Relaxed point defects in BeZnSi2P4 (I-4)

Each is one defect in a periodic cell, named by the atoms that it adds and removes. Nearby atoms may have rearranged, and its site needn't be the most stable one. Unless it was free, the lattice is the bulk crystal's, which may come from another functional.

Ga in place of one Be atom (Be5GaP24Si12Zn6, charge +1), loosely relaxed in r2SCAN:
48
Lattice="2.6211 -7.8634 -5.1778 2.6211 7.8634 -5.1778 7.8634 -2.6211 5.1778" pbc="T T T"
Zn 5.215 -2.655 -7.745
P 6.64 -3.933 -6.415
P 3.867 -1.303 -6.418
P 9.116 -1.303 -6.413
P 6.626 1.301 -6.418
P 3.852 3.943 -6.411
Si 5.274 -5.213 -5.166
Be 2.627 -2.62 -5.173
Be 7.867 -2.611 -5.168
Si 5.248 -0.001 -5.187
P 3.952 1.37 -3.954
P 9.18 1.375 -3.953
P 6.534 3.846 -3.957
P 6.544 -6.621 -3.944
P 3.949 -3.865 -3.94
P 9.189 -3.866 -3.948
P 6.538 -1.373 -3.942
P 11.715 -1.297 -3.857
P 4.016 6.539 -3.859
Si 5.273 -7.844 -2.561
Zn 2.648 -5.212 -2.562
Zn 7.868 -5.242 -2.596
Si 5.251 -2.622 -2.59
Si 10.459 -2.639 -2.559
Zn 2.652 -0.034 -2.629
Zn 7.866 -0.004 -2.599
Si 5.239 2.614 -2.591
P 6.468 1.299 -1.251
P 1.327 1.387 -1.325
P 9.157 3.857 -1.33
P 9.25 -6.56 -1.241
P 6.487 -3.927 -1.247
P 4.002 -1.328 -1.245
P 9.23 -1.322 -1.236
Si 7.844 -7.838 -0.022
Be 5.248 -5.24 -0.002
Si 2.642 -2.647 -0.025
Si 7.854 -2.624 -0.012
Ga 0.001 -0.001 0.001
Be 5.236 -0.009 0
Be 10.482 -0.011 0.003
Si 7.827 2.594 -0.006
P 9.154 -3.997 1.228
P 6.562 -1.253 1.23
P 9.153 1.249 1.221
Zn 5.201 -2.602 2.54
Si 7.878 -5.267 2.559
Si 7.844 0.02 2.561

Ga in place of one Be atom (Be5GaP24Si12Zn6, charge +1), relaxed in HSE06:
48
Lattice="2.6211 -7.8634 -5.1778 2.6211 7.8634 -5.1778 7.8634 -2.6211 5.1778" pbc="T T T"
Zn 5.221 -2.663 -7.739
P 6.655 -3.939 -6.407
P 3.859 -1.3 -6.411
P 9.108 -1.3 -6.406
P 6.635 1.296 -6.407
P 3.845 3.944 -6.409
Si 5.277 -5.207 -5.162
Be 2.625 -2.618 -5.173
Be 7.867 -2.609 -5.166
Si 5.245 -0.001 -5.187
P 9.19 -3.858 -3.953
P 6.532 -1.382 -3.951
P 3.956 1.384 -3.963
P 9.175 1.379 -3.96
P 6.529 3.835 -3.962
P 6.538 -6.627 -3.949
P 3.955 -3.85 -3.948
P 4.031 6.534 -3.855
P 11.698 -1.291 -3.849
Si 5.275 -7.843 -2.558
Zn 2.66 -5.211 -2.559
Zn 7.871 -5.245 -2.593
Si 5.252 -2.62 -2.589
Si 10.453 -2.641 -2.553
Zn 2.665 -0.038 -2.634
Zn 7.868 -0.015 -2.598
Si 5.24 2.612 -2.59
P 1.337 1.403 -1.333
P 9.149 3.841 -1.34
P 9.257 -6.563 -1.233
P 6.48 -3.922 -1.241
P 4.011 -1.334 -1.235
P 9.235 -1.327 -1.222
P 6.46 1.297 -1.248
Si 7.84 -7.834 -0.025
Be 5.248 -5.237 -0.003
Si 2.644 -2.654 -0.027
Si 7.849 -2.624 -0.006
Be 5.232 -0.006 0.001
Be 10.48 -0.007 0.002
Si 7.818 2.592 -0.006
P 9.149 -4.006 1.221
P 6.565 -1.236 1.223
P 9.149 1.246 1.211
Zn 5.2 -2.598 2.531
Si 7.877 -5.274 2.553
Si 7.846 0.027 2.559
Ga 7.862 -2.621 5.175

Ga in place of one Be atom (Be5GaP24Si12Zn6, atomic moments summing to 0.2 μB), loosely relaxed in HSE06:
48
Lattice="2.6211 -7.8634 -5.1778 2.6211 7.8634 -5.1778 7.8634 -2.6211 5.1778" pbc="T T T"
Zn 5.221 -2.662 -7.746
P 6.653 -3.93 -6.414
P 3.858 -1.295 -6.419
P 9.115 -1.298 -6.4
P 6.634 1.288 -6.419
P 3.849 3.943 -6.401
Si 5.285 -5.196 -5.154
Be 7.87 -2.607 -5.169
Si 5.245 -0.002 -5.178
Be 2.617 2.614 -5.171
Si 5.269 5.198 -5.186
P 6.545 -6.636 -3.958
P 9.181 -3.854 -3.96
P 3.942 -3.843 -3.956
P 6.537 -1.391 -3.958
P 3.945 1.386 -3.965
P 9.171 1.394 -3.958
P 6.548 3.82 -3.965
P 11.7 -1.303 -3.858
P 4.036 6.531 -3.862
Si 5.286 -7.852 -2.561
Zn 2.651 -5.211 -2.562
Zn 7.869 -5.244 -2.591
Si 5.255 -2.625 -2.591
Si 10.441 -2.636 -2.557
Zn 2.658 -0.041 -2.626
Zn 7.866 -0.012 -2.599
Si 5.233 2.618 -2.595
P 6.457 1.304 -1.251
P 1.336 1.406 -1.328
P 9.158 3.844 -1.339
P 9.249 -6.567 -1.228
P 6.485 -3.917 -1.24
P 4.006 -1.343 -1.236
P 9.233 -1.323 -1.227
Si 7.838 -7.835 0
Be 5.254 -5.242 -0.009
Be 10.48 -5.235 0
Si 7.854 -2.613 0.004
Ga 0.011 0 0.004
Be 5.228 -0.008 -0.005
Si 7.818 2.596 0.002
P 9.156 -4.013 1.213
P 6.549 -1.225 1.219
P 9.148 1.236 1.21
Zn 5.202 -2.598 2.539
Si 7.89 -5.274 2.557
Si 7.839 0.025 2.564
